Relaxed structures: I4/mcm BaTe2(101) on Fm-3m SrO(100)

2 cells of BaTe2(101) on 6 of SrO(100), with [010] along [011]; the film is strained by +1.1% and −4.9% in the plane and +1.2% along its normal. The learned potential PET-MAD placed the film on the substrate, for up to three pairs of terminations. DFT then relaxed up to 6 Å on each side of the interface, with the rest of the substrate held and the rest of the film rigid, and the same atoms of each slab alone.

The interface (16 Ba, 42 O, 42 Sr and 32 Te atoms), relaxed in r2SCAN+rVV10:
132
Lattice="7.2816 0 0 0 10.9224 0 0 0 53.76" pbc="T T F"
Sr 0 0 7.144
Sr 3.64 0 7.144
Sr 0 3.641 7.144
Sr 3.64 3.641 7.144
Sr 0 7.282 7.144
Sr 3.64 7.282 7.144
O 1.819 1.816 7.215
O 5.46 1.816 7.215
O 1.819 5.457 7.215
O 5.46 5.457 7.215
O 1.819 9.098 7.215
O 5.46 9.098 7.215
O 3.639 0.001 9.695
O 7.28 0.001 9.695
Sr 1.821 1.822 9.694
Sr 5.462 1.822 9.694
O 3.639 3.642 9.695
O 7.28 3.642 9.695
Sr 1.821 5.463 9.694
Sr 5.462 5.463 9.694
O 3.639 7.283 9.695
O 7.28 7.283 9.695
Sr 1.821 9.104 9.694
Sr 5.462 9.104 9.694
Sr 0 0 12.276
Sr 3.641 0 12.276
O 1.82 1.82 12.276
O 5.461 1.82 12.276
Sr 0 3.641 12.276
Sr 3.641 3.641 12.276
O 1.82 5.461 12.276
O 5.461 5.461 12.276
Sr 0 7.282 12.276
Sr 3.641 7.282 12.276
O 1.82 9.102 12.276
O 5.461 9.102 12.276
O 0 0 14.85
O 3.641 0 14.85
Sr 1.82 1.82 14.85
Sr 5.461 1.82 14.85
O 0 3.641 14.85
O 3.641 3.641 14.85
Sr 1.82 5.461 14.85
Sr 5.461 5.461 14.85
O 0 7.282 14.85
O 3.641 7.282 14.85
Sr 1.82 9.102 14.85
Sr 5.461 9.102 14.85
Sr 0 0 17.424
Sr 3.641 0 17.424
O 1.82 1.82 17.424
O 5.461 1.82 17.424
Sr 0 3.641 17.424
Sr 3.641 3.641 17.424
O 1.82 5.461 17.424
O 5.461 5.461 17.424
Sr 0 7.282 17.424
Sr 3.641 7.282 17.424
O 1.82 9.102 17.424
O 5.461 9.102 17.424
O 0.015 0.025 19.995
O 3.627 0.025 20
Sr 1.823 1.837 19.977
Sr 5.463 1.834 20.001
Sr 5.465 5.478 19.975
O 0.008 7.265 20.011
O 3.63 7.266 20.004
Sr 1.811 9.073 19.974
Sr 5.466 9.075 19.962
O 0.046 3.638 20.061
O 3.599 3.641 20.06
Sr 1.814 5.474 20.059
O 5.478 5.413 22.345
O 5.466 1.779 22.443
O 1.823 9.108 22.378
O 5.467 9.197 22.392
Sr 3.673 10.848 22.488
Sr 7.257 10.839 22.491
O 1.815 1.841 22.573
Sr 7.169 3.692 22.642
Sr 3.653 7.338 22.616
Sr 3.773 3.692 22.653
Sr 7.216 7.33 22.724
O 1.827 5.457 22.942
Te 1.792 1.753 24.635
Te 5.191 7.184 25.512
Ba 2.01 5.423 25.751
Ba 5.462 10.617 26.127
Te 4.583 3.031 26.312
Te 0.854 8.539 26.518
Te 6.689 3.975 27.933
Te 2.938 9.597 28.156
Ba 5.73 7.32 28.818
Ba 2.097 1.929 28.879
Te 3.015 5.181 29.346
Te 6.696 10.623 29.403
Te 4.699 0.776 31.01
Te 1.058 6.238 31.01
Ba 5.658 4.044 31.599
Ba 2.017 9.505 31.599
Te 1.052 1.837 32.245
Te 4.692 7.298 32.245
Te 3.047 2.966 33.82
Te 6.688 8.427 33.82
Ba 5.727 0.761 34.473
Ba 2.086 6.222 34.473
Te 6.683 4.032 35.063
Te 3.042 9.494 35.063
Te 4.699 5.078 36.691
Te 1.058 10.539 36.691
Ba 2.017 2.884 37.28
Ba 5.658 8.345 37.28
Te 4.692 0.677 37.926
Te 1.052 6.138 37.926
Te 6.688 1.806 39.501
Te 3.047 7.267 39.501
Ba 5.727 5.062 40.154
Ba 2.086 10.524 40.154
Te 3.042 2.873 40.743
Te 6.683 8.334 40.743
Te 1.093 3.991 42.39
Te 4.734 9.452 42.39
Ba 5.669 1.808 43.038
Ba 2.028 7.269 43.038
Te 4.744 5.122 43.497
Te 1.103 10.583 43.497
Te 3.262 0.476 45.378
Te 6.902 5.937 45.378
Ba 2.547 3.872 45.791
Ba 6.187 9.333 45.791
Te 5.595 1.886 46.53
Te 1.954 7.347 46.53

The strained slab of I4/mcm BaTe2(101) alone (16 Ba and 32 Te atoms), relaxed in r2SCAN+rVV10:
48
Lattice="7.2816 0 0 0 10.9224 0 0 0 34.56" pbc="T T F"
Te 1.792 2.04 6.618
Ba 6.046 0.511 7.127
Te 4.693 8.125 7.072
Ba 1.855 5.35 7.507
Te 0.577 8.621 7.949
Te 4.464 3.264 8.012
Te 3.131 9.365 8.981
Te 6.697 4.114 9.639
Ba 2.081 1.887 10.106
Ba 5.697 7.287 10.337
Te 6.535 10.6 10.637
Te 2.991 5.134 10.827
Te 4.675 0.791 12.446
Te 1.034 6.252 12.446
Ba 5.633 4.058 13.034
Ba 1.992 9.519 13.034
Te 1.027 1.851 13.68
Te 4.668 7.312 13.68
Te 3.023 2.98 15.255
Te 6.663 8.441 15.255
Ba 5.703 0.775 15.908
Ba 2.062 6.237 15.908
Te 6.658 4.047 16.498
Te 3.017 9.508 16.498
Te 4.675 5.092 18.127
Te 1.034 10.553 18.127
Ba 1.992 2.898 18.715
Ba 5.633 8.36 18.715
Te 4.668 0.692 19.361
Te 1.027 6.153 19.361
Te 6.663 1.82 20.936
Te 3.023 7.282 20.936
Ba 5.703 5.077 21.589
Ba 2.062 10.538 21.589
Te 3.017 2.887 22.179
Te 6.658 8.348 22.179
Te 1.069 4.005 23.826
Te 4.71 9.466 23.826
Ba 5.644 1.823 24.474
Ba 2.004 7.284 24.474
Te 4.719 5.136 24.932
Te 1.078 10.598 24.932
Te 3.237 0.49 26.813
Te 6.878 5.952 26.813
Ba 2.522 3.886 27.226
Ba 6.163 9.347 27.226
Te 5.571 1.9 27.965
Te 1.93 7.361 27.965
